Relaxed structures from a DFT study of interstitial Ni in ScAl7N8 (Cm)

They can include metastable forms and reference structures, such as a clean host or a free molecule. Learned potentials proposed many of the starting structures, and made any amorphous part.

A periodic cell (Al28N32NiSc4, charge -2), relaxed in HSE06:
65
Lattice="-5.0116 6.3218 5.4805 5.0116 6.3218 -5.4805 -5.0257 6.3218 -5.484" pbc="T T T"
Al 0.043 11.104 -8.283
N -0.473 9.5 -7.541
Al 2.404 9.503 -7.355
Al -2.327 9.599 -7.415
N -0.516 12.641 -7.259
Al -2.424 12.656 -7.281
Ni -3.493 8.198 -6.26
Sc -0.171 9.487 -5.493
N 1.991 9.462 -5.495
N -2.306 9.562 -5.454
Sc -4.998 12.54 -5.477
N -2.926 12.631 -5.458
Al -4.976 15.814 -5.458
N -3.022 15.792 -5.444
N -5.558 14.264 -4.576
Al 2.339 7.872 -4.493
N -5.647 10.876 -4.52
Al -2.323 11.113 -4.508
Al -2.433 14.199 -4.517
N -5.591 17.312 -4.543
N -0.44 7.741 -4.432
Al -2.322 7.88 -4.447
N -0.439 11.219 -4.44
N -5.895 7.892 -4.34
N -3.109 4.795 -2.765
N 1.955 4.8 -2.752
Al -4.993 10.989 -2.776
N -3.092 11.022 -2.756
Al -4.984 14.213 -2.802
N -3.109 14.2 -2.752
Al 0.002 4.751 -2.74
Al -5.027 7.912 -2.732
N -3.079 7.916 -2.705
Al 0.039 7.87 -2.662
Al 0.054 11.095 -2.687
N 1.898 7.891 -2.619
N -0.774 3.259 -1.959
N -0.627 6.308 -1.905
N -5.626 9.473 -1.89
N -5.511 12.617 -1.874
N -0.716 12.582 -1.931
Al -2.506 6.317 -1.834
Al -7.51 9.479 -1.81
Al -2.435 9.492 -1.832
N -0.526 9.481 -1.822
Al -7.41 12.633 -1.843
Al -2.555 12.619 -1.85
Al -0.308 2.951 -0.069
Sc 0.01 0.148 -0.023
N -2.999 6.319 0.009
Sc -4.986 9.454 0.039
N -2.923 9.482 -0.012
N -7.842 12.605 0.011
Al -5.009 12.598 0.002
N -3.097 12.604 -0.016
Al -4.932 6.354 0.07
Al -2.516 4.688 0.939
Al -2.411 7.91 0.907
Al -7.456 11.066 0.942
Al -2.435 11.074 0.904
N -5.565 7.818 1.046
N -5.575 11.122 0.974
N -2.964 7.909 2.679
N -3.05 4.744 2.788
Al -4.983 7.909 2.919

A periodic cell (Al28N32NiSc4, charge +4), relaxed in DD-RSH-CAM:
65
Lattice="-5.0116 6.3218 5.4805 5.0116 6.3218 -5.4805 -5.0257 6.3218 -5.484" pbc="T T T"
Al 0.098 11.117 -8.177
N -0.749 9.481 -7.551
N -0.528 12.638 -7.315
Al -2.418 12.667 -7.303
Al -2.732 9.481 -7.083
Al -4.885 15.803 -5.557
N -2.969 6.326 -5.483
Al -0.022 6.372 -5.474
N 1.935 6.437 -5.539
Sc -0.031 9.481 -5.528
N 2.044 9.481 -5.512
N -2.969 12.637 -5.483
Al -0.022 12.59 -5.474
Sc -5.038 12.684 -5.459
N -2.998 15.803 -5.485
Sc -5.038 18.922 -5.459
Al -5.043 9.481 -5.398
N -3.094 9.481 -5.334
Al -2.421 14.203 -4.563
N -0.603 7.849 -4.505
Al -2.481 7.876 -4.479
N -5.601 7.951 -4.498
Al 2.552 7.955 -4.546
N -5.602 11.011 -4.498
Al -2.482 11.086 -4.479
N -0.603 11.113 -4.505
N -5.732 14.443 -4.431
N -5.732 17.163 -4.431
N -3.053 4.718 -2.763
N 2.022 4.657 -2.785
Al 0.055 7.876 -2.758
Al 0.054 11.086 -2.758
N -3.052 14.244 -2.762
Al 0.01 4.742 -2.739
Al -4.974 7.927 -2.731
N -3.06 7.911 -2.664
N 1.953 7.873 -2.742
Al -4.974 11.035 -2.731
N -3.06 11.051 -2.664
Al -4.913 14.167 -2.696
Al -2.473 6.294 -1.872
N -0.571 6.307 -1.916
Al -7.502 9.481 -1.881
N -5.623 9.481 -1.94
Al -2.473 12.668 -1.873
N -0.571 12.656 -1.916
Al -2.407 3.16 -1.834
N -0.473 3.159 -1.811
Al -2.375 9.481 -1.831
N -0.486 9.481 -1.827
Al -7.429 12.616 -1.822
N -5.539 12.646 -1.834
N -3.076 6.203 -0.058
Sc -5.03 9.482 -0.018
N -2.878 9.481 0.149
Al -2.679 7.693 0.827
Al -2.677 11.269 0.826
Al -2.46 4.685 0.934
Al -7.433 11.08 0.917
N -5.536 7.795 0.968
N -5.537 11.167 0.968
Ni -1.74 9.481 1.826
N -3.058 4.768 2.738
Al -5.002 7.898 2.741
N -2.989 7.983 2.696

A periodic cell (Al28N32NiSc4, charge +3, net moment 1 μB), relaxed in DD-RSH-CAM:
65
Lattice="-5.0116 6.3218 5.4805 5.0116 6.3218 -5.4805 -5.0257 6.3218 -5.484" pbc="T T T"
Al 0.106 11.146 -8.216
N -0.705 9.494 -7.533
Al -2.423 12.669 -7.31
N -0.523 12.653 -7.318
Al -2.739 9.493 -7.123
Sc -5.006 6.328 -5.484
N -2.941 6.343 -5.484
Al -0.017 6.377 -5.477
N 1.934 6.449 -5.536
Sc -0.021 9.494 -5.534
N 2.048 9.493 -5.515
N -2.941 12.644 -5.484
Al -0.017 12.61 -5.477
Sc -5.006 12.659 -5.484
Al -4.893 15.816 -5.546
N -2.995 15.815 -5.484
Al -5.037 9.494 -5.404
N -3.083 9.493 -5.355
Al -2.421 14.217 -4.567
Al -2.467 7.892 -4.488
N -0.589 7.864 -4.507
N -5.603 7.979 -4.492
Al 2.553 7.97 -4.545
N -5.603 11.009 -4.492
Al -2.467 11.095 -4.488
N -0.589 11.123 -4.508
N -5.658 14.355 -4.485
N -5.658 17.276 -4.486
N -3.041 4.731 -2.761
N 1.984 4.723 -2.761
Al 0.055 7.892 -2.755
Al 0.055 11.095 -2.755
N -3.042 14.256 -2.761
Al 0.024 4.771 -2.745
Al -4.976 7.942 -2.73
N -3.061 7.926 -2.676
N 1.956 7.892 -2.739
Al -4.976 11.044 -2.73
N -3.062 11.061 -2.676
Al -4.905 14.163 -2.735
Al -2.474 6.311 -1.872
N -0.587 6.329 -1.932
Al -7.498 9.493 -1.871
N -5.617 9.493 -1.926
Al -2.474 12.675 -1.873
N -0.587 12.658 -1.932
Al -2.4 3.172 -1.839
N -0.468 3.171 -1.816
Al -2.373 9.493 -1.834
N -0.485 9.493 -1.835
Al -7.434 12.639 -1.83
N -5.535 12.656 -1.838
N -3.078 6.217 -0.055
Sc -4.999 9.494 -0.007
N -2.86 9.494 0.118
Al -2.611 7.688 0.847
Al -2.61 11.3 0.847
Al -2.458 4.695 0.935
Al -7.433 11.092 0.913
N -5.542 7.812 0.963
N -5.542 11.175 0.964
Ni -1.694 9.494 1.803
N -3.055 4.772 2.741
Al -4.987 7.894 2.735
N -3.028 7.942 2.72

A periodic cell (Al28N32NiSc4, charge +2, net moment 2 μB), relaxed in DD-RSH-CAM:
65
Lattice="-5.0116 6.3218 5.4805 5.0116 6.3218 -5.4805 -5.0257 6.3218 -5.484" pbc="T T T"
Al 0.09 11.115 -8.196
N -0.662 9.493 -7.434
Al -2.426 12.662 -7.32
N -0.524 12.657 -7.318
Al -2.661 9.493 -7.115
Sc -5.001 6.327 -5.484
N -2.937 6.342 -5.49
Al -0.018 6.37 -5.474
N 1.935 6.435 -5.532
Sc 0.011 9.494 -5.495
N 2.078 9.493 -5.505
N -2.937 12.645 -5.49
Al -0.018 12.617 -5.474
Sc -5.001 12.66 -5.485
Al -4.906 15.815 -5.54
N -2.996 15.815 -5.488
Al -5.036 9.494 -5.416
N -3.088 9.494 -5.357
Al -2.429 14.216 -4.563
N -0.593 7.848 -4.5
Al -2.466 7.891 -4.495
N -5.602 7.98 -4.496
Al 2.56 7.957 -4.544
N -5.602 11.007 -4.495
Al -2.466 11.096 -4.495
N -0.593 11.139 -4.501
N -5.638 14.34 -4.501
N -5.638 17.29 -4.501
Ni -6.689 15.815 -3.66
N -3.046 4.73 -2.759
N 1.982 4.729 -2.757
Al 0.044 7.889 -2.75
Al 0.044 11.098 -2.751
N -3.046 14.257 -2.759
Al 0.036 4.768 -2.743
Al -4.977 7.937 -2.737
N -3.066 7.919 -2.692
N 1.95 7.894 -2.74
Al -4.977 11.05 -2.736
N -3.066 11.068 -2.692
Al -4.921 14.194 -2.715
Al -2.479 6.31 -1.874
N -0.593 6.326 -1.931
Al -7.503 9.494 -1.875
N -5.625 9.493 -1.945
Al -2.479 12.677 -1.875
N -0.593 12.661 -1.931
Al -2.403 3.172 -1.839
N -0.478 3.172 -1.82
Al -2.405 9.493 -1.824
N -0.498 9.494 -1.839
Al -7.437 12.647 -1.839
N -5.535 12.652 -1.838
N -3.077 6.23 -0.051
Sc -5.019 9.494 -0.018
N -2.918 9.494 0.053
Al -2.601 7.732 0.824
Al -2.602 11.255 0.824
Al -2.452 4.707 0.936
Al -7.44 11.092 0.917
N -5.552 7.814 0.969
N -5.552 11.174 0.969
N -3.062 4.771 2.74
Al -4.975 7.897 2.737
N -3.03 7.936 2.724

A periodic cell (Al28N32NiSc4, charge +1, net moment 1 μB), relaxed in DD-RSH-CAM:
65
Lattice="-5.0116 6.3218 5.4805 5.0116 6.3218 -5.4805 -5.0257 6.3218 -5.484" pbc="T T T"
Al 0.007 11.022 -8.186
N -0.615 9.455 -7.39
Al -2.498 9.455 -7.287
Al -2.426 12.644 -7.282
N -0.517 12.62 -7.303
Al 0.07 6.336 -5.459
N 1.99 6.331 -5.47
Sc 0.018 9.455 -5.464
N 2.079 9.456 -5.483
N -2.914 12.643 -5.468
Sc -4.996 12.683 -5.459
Sc -4.997 18.87 -5.461
Al -4.988 9.455 -5.449
N -3.032 9.455 -5.449
Al -2.45 7.85 -4.563
Al -2.45 11.059 -4.563
Ni -4.152 15.776 -4.611
N -0.574 7.791 -4.498
N -5.59 7.932 -4.53
Al 2.572 7.907 -4.538
N -5.59 10.978 -4.53
N -0.574 11.119 -4.498
Al -2.26 14.101 -4.497
N -5.717 14.319 -4.467
N -5.716 17.236 -4.465
N -3.102 7.835 -2.778
Al -4.984 7.865 -2.777
Al -4.985 11.046 -2.776
N -3.103 11.078 -2.778
N -3.055 4.703 -2.743
Al 0.065 4.75 -2.665
Al 0.022 7.866 -2.736
N 1.952 7.884 -2.71
Al 0.021 11.044 -2.736
Al -5.007 14.21 -2.707
N -3.057 14.205 -2.743
N 1.952 4.741 -2.65
N -5.532 9.455 -2.005
Al -2.622 9.456 -2.021
N -0.612 6.317 -1.897
N -0.696 9.455 -1.935
N -0.612 12.593 -1.898
Al -2.422 3.132 -1.822
N -0.512 3.133 -1.819
Al -2.495 6.294 -1.84
Al -7.428 9.455 -1.848
Al -7.437 12.587 -1.803
N -5.528 12.612 -1.822
Al -2.495 12.617 -1.836
Al -1.014 9.456 -0.129
Al -4.94 6.251 0.021
N -3.02 6.258 0.007
Sc -5.124 9.456 -0.006
N -2.898 9.453 -0.038
N -7.927 12.588 0.011
N -7.45 9.455 0.051
Al -2.44 4.683 0.943
N -5.414 7.727 1.03
Al -2.604 7.794 1.02
Al -7.271 11.132 0.983
Al -2.604 11.114 1.018
N -5.413 11.183 1.032
N -3.061 4.703 2.771
Al -4.948 7.838 2.815
N -3.062 7.847 2.831

A periodic cell (Al28N32NiSc4, charge -1, net moment 1 μB), relaxed in DD-RSH-CAM:
65
Lattice="-5.0116 6.3218 5.4805 5.0116 6.3218 -5.4805 -5.0257 6.3218 -5.484" pbc="T T T"
Al 0.072 11.093 -8.293
Al -2.275 9.544 -7.452
N -0.423 9.483 -7.544
Al 2.454 9.479 -7.408
Al -2.406 12.627 -7.29
N -0.5 12.627 -7.281
Ni -3.871 8.698 -6.118
Sc -4.976 6.46 -5.512
N -2.3 9.525 -5.506
Sc -0.122 9.47 -5.504
N 2.15 9.46 -5.487
Sc -4.983 12.542 -5.47
N -2.904 12.602 -5.467
Al -4.97 15.802 -5.462
N -3.013 15.78 -5.448
N -5.559 14.264 -4.564
N -5.563 17.323 -4.558
N -0.419 7.742 -4.45
Al 2.345 7.801 -4.46
Al -2.325 7.86 -4.527
Al -2.313 11.082 -4.529
N -0.409 11.186 -4.455
Al -2.429 14.181 -4.542
N -5.773 11.009 -4.427
N -5.872 7.872 -4.336
N -3.071 4.767 -2.769
N 1.993 4.766 -2.766
Al -4.998 11.008 -2.751
N -3.082 11.015 -2.774
Al -4.95 14.193 -2.805
N -3.075 14.18 -2.762
Al 0.042 4.733 -2.734
Al 0.035 7.849 -2.666
Al -4.997 7.91 -2.733
N -3.057 7.898 -2.747
Al 0.045 11.066 -2.68
N 1.901 7.869 -2.618
N -0.683 3.202 -1.925
N -0.612 6.281 -1.9
N -5.618 9.467 -1.9
Al -2.429 9.468 -1.85
Al -2.525 12.6 -1.857
N -0.676 12.579 -1.931
Al -2.491 6.313 -1.847
Al -7.506 9.47 -1.814
N -0.526 9.459 -1.824
N -5.509 12.631 -1.844
Al -7.414 12.656 -1.817
Al -4.949 6.345 0.04
N -3.034 6.348 -0.007
Sc -4.976 9.453 0.025
N -2.913 9.473 -0.02
N -7.857 12.613 0.004
Al -4.984 12.583 0.011
N -3.077 12.585 -0.025
Al -0.771 3.102 0.09
Al -2.414 7.909 0.909
Al -7.438 11.057 0.929
Al -2.409 11.055 0.893
Al -2.608 4.792 1.003
N -5.567 7.806 1.018
N -5.563 11.113 0.983
N -2.986 7.904 2.724
N -3.08 4.754 2.834
Al -4.996 7.863 2.836

A periodic cell (Al28N32NiSc4, charge -2), relaxed in DD-RSH-CAM:
65
Lattice="-5.0116 6.3218 5.4805 5.0116 6.3218 -5.4805 -5.0257 6.3218 -5.484" pbc="T T T"
Al 0.046 11.099 -8.284
N -0.47 9.499 -7.543
Al 2.414 9.503 -7.357
Al -2.318 9.594 -7.418
N -0.517 12.638 -7.26
Al -2.424 12.654 -7.281
Ni -3.502 8.243 -6.253
Sc -0.165 9.488 -5.494
N 1.998 9.461 -5.493
N -2.291 9.562 -5.464
Sc -5 12.541 -5.477
N -2.927 12.627 -5.459
Al -4.978 15.812 -5.457
N -3.022 15.79 -5.444
N -5.558 14.266 -4.572
Al -2.328 7.883 -4.463
Al 2.346 7.868 -4.49
N -5.655 10.883 -4.513
Al -2.321 11.107 -4.515
Al -2.431 14.195 -4.517
N -5.588 17.315 -4.545
N -0.447 7.742 -4.436
N -0.439 11.219 -4.439
N -5.894 7.884 -4.335
N -3.108 4.793 -2.766
N 1.958 4.794 -2.752
Al -4.996 10.989 -2.773
N -3.094 11.02 -2.759
Al -4.979 14.214 -2.802
N -3.106 14.198 -2.752
Al 0 4.753 -2.742
Al -5.031 7.911 -2.729
N -3.08 7.915 -2.713
Al 0.037 7.866 -2.668
Al 0.051 11.094 -2.689
N 1.894 7.89 -2.62
N -0.767 3.261 -1.955
N -0.629 6.309 -1.908
N -5.629 9.472 -1.889
N -5.515 12.62 -1.87
Al -2.553 12.614 -1.852
N -0.716 12.576 -1.927
Al -2.508 6.318 -1.837
Al -7.513 9.479 -1.811
Al -2.434 9.49 -1.835
N -0.526 9.477 -1.824
Al -7.414 12.642 -1.837
Al -0.328 2.953 -0.058
Sc 0.016 0.149 -0.025
N -3.001 6.321 0.007
Sc -4.986 9.454 0.04
N -2.922 9.481 -0.014
N -7.85 12.604 0.012
Al -5.006 12.599 0.008
N -3.096 12.602 -0.016
Al -4.934 6.353 0.074
Al -2.518 4.691 0.943
Al -2.409 7.911 0.909
Al -7.454 11.066 0.94
Al -2.431 11.071 0.903
N -5.565 7.817 1.047
N -5.574 11.124 0.974
N -2.962 7.912 2.68
N -3.053 4.747 2.791
Al -4.98 7.905 2.927

A periodic cell (Al28N32NiSc4), relaxed in HSE06:
65
Lattice="-5.0116 6.3218 5.4805 5.0116 6.3218 -5.4805 -5.0257 6.3218 -5.484" pbc="T T T"
Al 0.025 10.996 -8.247
N -0.62 9.47 -7.381
Al -2.503 9.462 -7.289
Al -2.408 12.625 -7.3
N -0.502 12.611 -7.323
Al 0.033 6.341 -5.451
N 1.946 6.351 -5.47
Al -4.988 9.484 -5.45
Sc 0.028 9.454 -5.466
N 2.089 9.474 -5.477
N -2.848 12.573 -5.487
Sc -4.931 12.753 -5.456
Sc -5.003 18.903 -5.46
N -3.037 9.439 -5.447
Ni -4.086 15.283 -4.74
Al -2.453 7.845 -4.55
Al -2.434 11.024 -4.555
N -0.579 7.804 -4.482
Al 2.567 7.911 -4.541
N -5.592 7.962 -4.532
N -5.572 11.023 -4.544
N -0.557 11.109 -4.498
Al -2.251 14.055 -4.508
N -5.785 17.346 -4.461
N -5.755 14.329 -4.43
N -3.1 7.84 -2.766
Al -4.984 7.867 -2.775
Al -4.985 11.062 -2.781
N -3.101 11.078 -2.772
N -3.053 4.705 -2.729
Al 0.041 4.763 -2.656
Al 0.02 7.886 -2.713
N 1.952 7.88 -2.716
Al 0.03 11.051 -2.737
Al -4.991 14.233 -2.703
N -3.025 14.192 -2.706
N 1.925 4.738 -2.65
N -5.533 9.466 -2.012
Al -2.615 9.461 -1.981
N -0.611 6.335 -1.875
N -0.705 9.484 -1.949
N -0.615 12.595 -1.896
Al -2.421 3.133 -1.824
N -0.514 3.139 -1.815
Al -2.494 6.296 -1.827
Al -7.438 9.452 -1.849
Al -7.445 12.594 -1.801
N -5.535 12.625 -1.819
Al -2.499 12.612 -1.818
Al -0.913 9.541 -0.094
Al -4.944 6.246 0.004
N -3.031 6.273 0.009
N -7.444 9.449 0.033
Sc -5.159 9.466 -0.002
N -2.893 9.481 -0.034
N -7.937 12.584 0.018
Al -2.427 4.713 0.937
N -5.398 7.724 1.028
Al -2.609 7.83 1.007
Al -7.352 11.073 0.977
Al -2.638 11.133 1.013
N -5.455 11.187 1.042
N -3.054 4.71 2.767
Al -4.953 7.844 2.82
N -3.07 7.854 2.836

A periodic cell (Al28N32NiSc4, charge -1, net moment 1 μB), relaxed in HSE06:
65
Lattice="-5.0116 6.3218 5.4805 5.0116 6.3218 -5.4805 -5.0257 6.3218 -5.484" pbc="T T T"
Al 0.084 11.082 -8.301
N -0.428 9.47 -7.563
Al -2.28 9.532 -7.494
Al 2.508 9.461 -7.391
Al -2.4 12.624 -7.3
N -0.488 12.605 -7.265
Ni -4.053 9.055 -6.208
Sc -4.922 6.54 -5.486
N -2.341 9.518 -5.548
Sc -0.138 9.471 -5.519
N 2.144 9.454 -5.471
Sc -4.974 12.501 -5.475
N -2.895 12.593 -5.471
Al -4.955 15.806 -5.47
N -3.004 15.773 -5.451
Al -2.399 7.879 -4.587
N -5.53 14.248 -4.578
Al -2.426 14.178 -4.556
N -5.521 17.351 -4.584
N -0.434 7.755 -4.459
Al -2.309 11.077 -4.539
Al 2.259 7.763 -4.439
N -5.796 11.01 -4.377
N -0.406 11.18 -4.436
N -5.958 7.808 -4.26
N -3.049 4.738 -2.76
N 2.028 4.786 -2.807
N -3.068 7.894 -2.765
N -3.063 11.023 -2.776
Al -4.927 14.184 -2.81
N -3.047 14.181 -2.767
Al 0.083 4.72 -2.722
Al 0.003 7.849 -2.659
Al -5.003 7.888 -2.702
Al -4.984 11.018 -2.722
Al 0.045 11.072 -2.651
N 1.865 7.865 -2.591
N -0.605 3.154 -1.896
Al -2.488 6.3 -1.863
N -0.613 6.264 -1.899
N -5.611 9.464 -1.89
Al -2.435 9.464 -1.857
N -0.63 12.625 -1.898
Al -7.51 9.46 -1.812
N -0.539 9.463 -1.821
Al -7.412 12.643 -1.83
N -5.508 12.634 -1.846
Al -2.5 12.615 -1.849
Al -4.943 6.332 0.036
N -3.028 6.345 -0.019
Sc -4.958 9.455 0.03
N -2.894 9.475 -0.023
N -7.828 12.594 -0.007
Al -5.011 12.581 0.009
N -3.102 12.572 -0.044
Al -0.861 3.06 0.266
Al -2.385 7.9 0.884
Al -7.432 11.042 0.931
Al -2.374 11.073 0.869
Al -2.637 4.803 1.012
N -5.558 7.798 1.003
N -5.557 11.101 0.997
N -2.976 7.879 2.69
N -3.085 4.742 2.839
Al -4.95 7.856 2.785

A periodic cell (Al28N32NiSc4), relaxed in DD-RSH-CAM:
65
Lattice="-5.0116 6.3218 5.4805 5.0116 6.3218 -5.4805 -5.0257 6.3218 -5.484" pbc="T T T"
Al 0.021 11.001 -8.21
N -0.619 9.455 -7.38
Al -2.503 9.455 -7.292
Al -2.423 12.635 -7.288
N -0.516 12.614 -7.309
Al 0.05 6.33 -5.456
N 1.97 6.324 -5.465
Sc 0.027 9.455 -5.465
N 2.088 9.456 -5.475
N -2.895 12.625 -5.472
Sc -4.972 12.719 -5.452
Sc -4.977 18.842 -5.452
Al -4.985 9.457 -5.448
N -3.03 9.454 -5.448
Ni -4.052 15.749 -4.674
Al -2.448 7.854 -4.555
Al -2.447 11.054 -4.555
N -0.574 7.797 -4.497
N -5.584 7.923 -4.542
Al 2.575 7.894 -4.543
N -5.583 10.992 -4.542
N -0.572 11.114 -4.497
Al -2.317 14.136 -4.515
N -5.751 14.295 -4.439
N -5.751 17.265 -4.443
N -3.101 7.835 -2.772
Al -4.982 7.859 -2.783
Al -4.982 11.052 -2.783
N -3.101 11.075 -2.772
N -3.047 4.712 -2.712
Al 0.046 4.755 -2.661
Al 0.019 7.873 -2.733
N 1.951 7.878 -2.72
Al 0.019 11.038 -2.734
Al -4.99 14.229 -2.724
N -3.045 14.197 -2.709
N 1.931 4.738 -2.648
N -5.522 9.455 -2.027
Al -2.616 9.455 -1.992
N -0.706 9.456 -1.95
N -0.613 6.329 -1.884
Al -7.425 9.455 -1.867
N -0.613 12.582 -1.885
Al -2.419 3.133 -1.819
N -0.515 3.134 -1.811
Al -2.497 6.298 -1.824
Al -7.436 12.596 -1.806
N -5.53 12.616 -1.826
Al -2.497 12.611 -1.824
Al -0.917 9.458 -0.104
Al -4.961 6.258 0.023
N -3.04 6.266 0.016
N -7.399 9.457 -0.003
Sc -5.164 9.456 -0.006
N -2.882 9.456 -0.04
N -7.911 12.603 0.01
Al -2.435 4.696 0.937
N -5.441 7.726 1.04
Al -2.609 7.814 1.016
Al -7.33 11.092 0.966
Al -2.609 11.1 1.016
N -5.441 11.185 1.041
N -3.06 4.711 2.76
Al -4.966 7.834 2.818
N -3.081 7.85 2.833

A periodic cell (Al28N32NiSc4, charge -1, net moment 1 μB), relaxed in DD-RSH-CAM:
65
Lattice="-5.0116 6.3218 5.4805 5.0116 6.3218 -5.4805 -5.0257 6.3218 -5.484" pbc="T T T"
Al 0.095 11.084 -8.302
N -0.378 9.465 -7.569
Al -2.209 9.515 -7.505
Al 2.499 9.469 -7.397
Al -2.403 12.619 -7.289
N -0.491 12.594 -7.259
Al -2.504 15.778 -7.287
Ni -4.03 9.129 -6.226
N -2.262 9.54 -5.573
Sc -4.928 6.556 -5.465
N 2.143 9.444 -5.468
Sc -0.108 9.478 -5.511
Sc -4.989 12.498 -5.474
N -2.906 12.588 -5.463
Al -4.962 15.804 -5.464
N -3.009 15.776 -5.443
Al -2.402 7.905 -4.6
N -5.542 14.245 -4.574
Al -2.429 14.174 -4.554
N -5.535 17.342 -4.573
N -0.421 7.756 -4.46
Al -2.285 11.081 -4.538
Al 2.234 7.745 -4.424
N -5.793 10.986 -4.39
N -0.39 11.188 -4.428
N -6.008 7.752 -4.226
Al 0.049 4.739 -2.756
N -3.049 4.751 -2.765
N 2.015 4.755 -2.778
N -3.066 7.897 -2.769
N -3.057 11.02 -2.779
Al -4.912 14.176 -2.819
N -3.041 14.176 -2.764
Al -5.014 7.884 -2.706
Al -0.003 7.858 -2.658
Al -4.985 11.008 -2.736
N 1.849 7.86 -2.574
Al 0.05 11.085 -2.645
N -0.635 3.178 -1.939
Al -2.489 6.308 -1.864
N -0.618 6.274 -1.905
N -5.617 9.461 -1.897
Al -2.433 9.465 -1.855
N -5.512 12.634 -1.857
N -0.625 12.636 -1.887
N -0.538 9.473 -1.817
Al -7.412 12.645 -1.825
Al -2.497 12.61 -1.844
Al -4.938 6.331 0.038
N -3.026 6.341 -0.016
Sc -4.963 9.456 0.023
N -2.901 9.465 -0.023
N -7.827 12.603 -0.002
Al -5.017 12.585 -0.004
N -3.112 12.559 -0.04
Al -0.863 2.998 0.282
Al -2.396 7.898 0.892
Al -7.432 11.052 0.926
Al -2.387 11.06 0.875
Al -2.622 4.796 1.014
N -5.563 7.795 0.991
N -5.561 11.11 0.973
N -2.981 7.901 2.712
N -3.081 4.745 2.843
Al -4.974 7.869 2.775

A periodic cell (Al28N32NiSc4, charge -1, atomic moments summing to 0.6 μB), relaxed in r2SCAN:
65
Lattice="-5.0116 6.3218 5.4805 5.0116 6.3218 -5.4805 -5.0257 6.3218 -5.484" pbc="T T T"
Al 0.03 11 -8.244
N -0.618 9.476 -7.389
Al -2.499 9.476 -7.298
Al -2.393 12.608 -7.331
N -0.498 12.624 -7.343
Ni -3.493 14.482 -6.261
N -2.928 6.314 -5.466
N 2.008 6.318 -5.466
Al -4.979 9.486 -5.459
N -3.027 9.476 -5.451
Sc 0.023 9.467 -5.459
N 2.093 9.483 -5.488
N -2.865 12.614 -5.474
Sc -5.003 18.891 -5.475
Al 0.072 6.344 -5.43
Al 2.584 7.911 -4.564
N -0.57 7.815 -4.469
Al -2.447 7.884 -4.533
N -5.577 7.959 -4.548
N -5.592 10.98 -4.529
Al -2.453 11.067 -4.54
N -0.575 11.133 -4.499
N -5.64 17.221 -4.51
Al -2.318 14.184 -4.42
N -5.829 14.251 -4.378
Al -4.972 7.896 -2.788
N 1.993 7.895 -2.783
Al -4.96 11.093 -2.787
N -3.09 11.094 -2.753
N -3.084 4.712 -2.743
N 1.956 4.738 -2.702
Al 0.053 4.767 -2.696
N -3.093 7.886 -2.75
Al 0.011 7.89 -2.659
Al 0.01 11.075 -2.738
Al -5.015 14.235 -2.728
N -3.082 14.233 -2.695
N -5.512 9.497 -2.047
N -0.689 6.285 -1.94
Al -2.57 9.492 -1.864
N -0.7 9.537 -1.919
Al -7.357 9.605 -1.942
N -0.625 12.628 -1.91
Al -2.431 3.169 -1.829
N -0.521 3.159 -1.823
Al -2.539 6.305 -1.846
N -5.526 12.639 -1.794
Al -2.502 12.635 -1.828
Al -7.437 12.653 -1.806
Al -4.986 6.28 0.007
N -3.07 6.293 -0.008
Sc -0.006 6.411 -0.009
Al -0.295 9.337 -0.033
Sc -5.181 9.484 -0.009
N -3.006 9.465 -0.015
N -7.436 9.55 0.04
Al -2.438 4.746 0.912
Al -2.514 11.019 0.941
N -5.463 7.74 1.045
Al -2.631 7.884 0.98
Al -7.364 11.121 0.977
N -5.483 11.214 1.033
N -3.066 4.799 2.727
Al -4.961 7.869 2.813
N -3.096 7.887 2.836
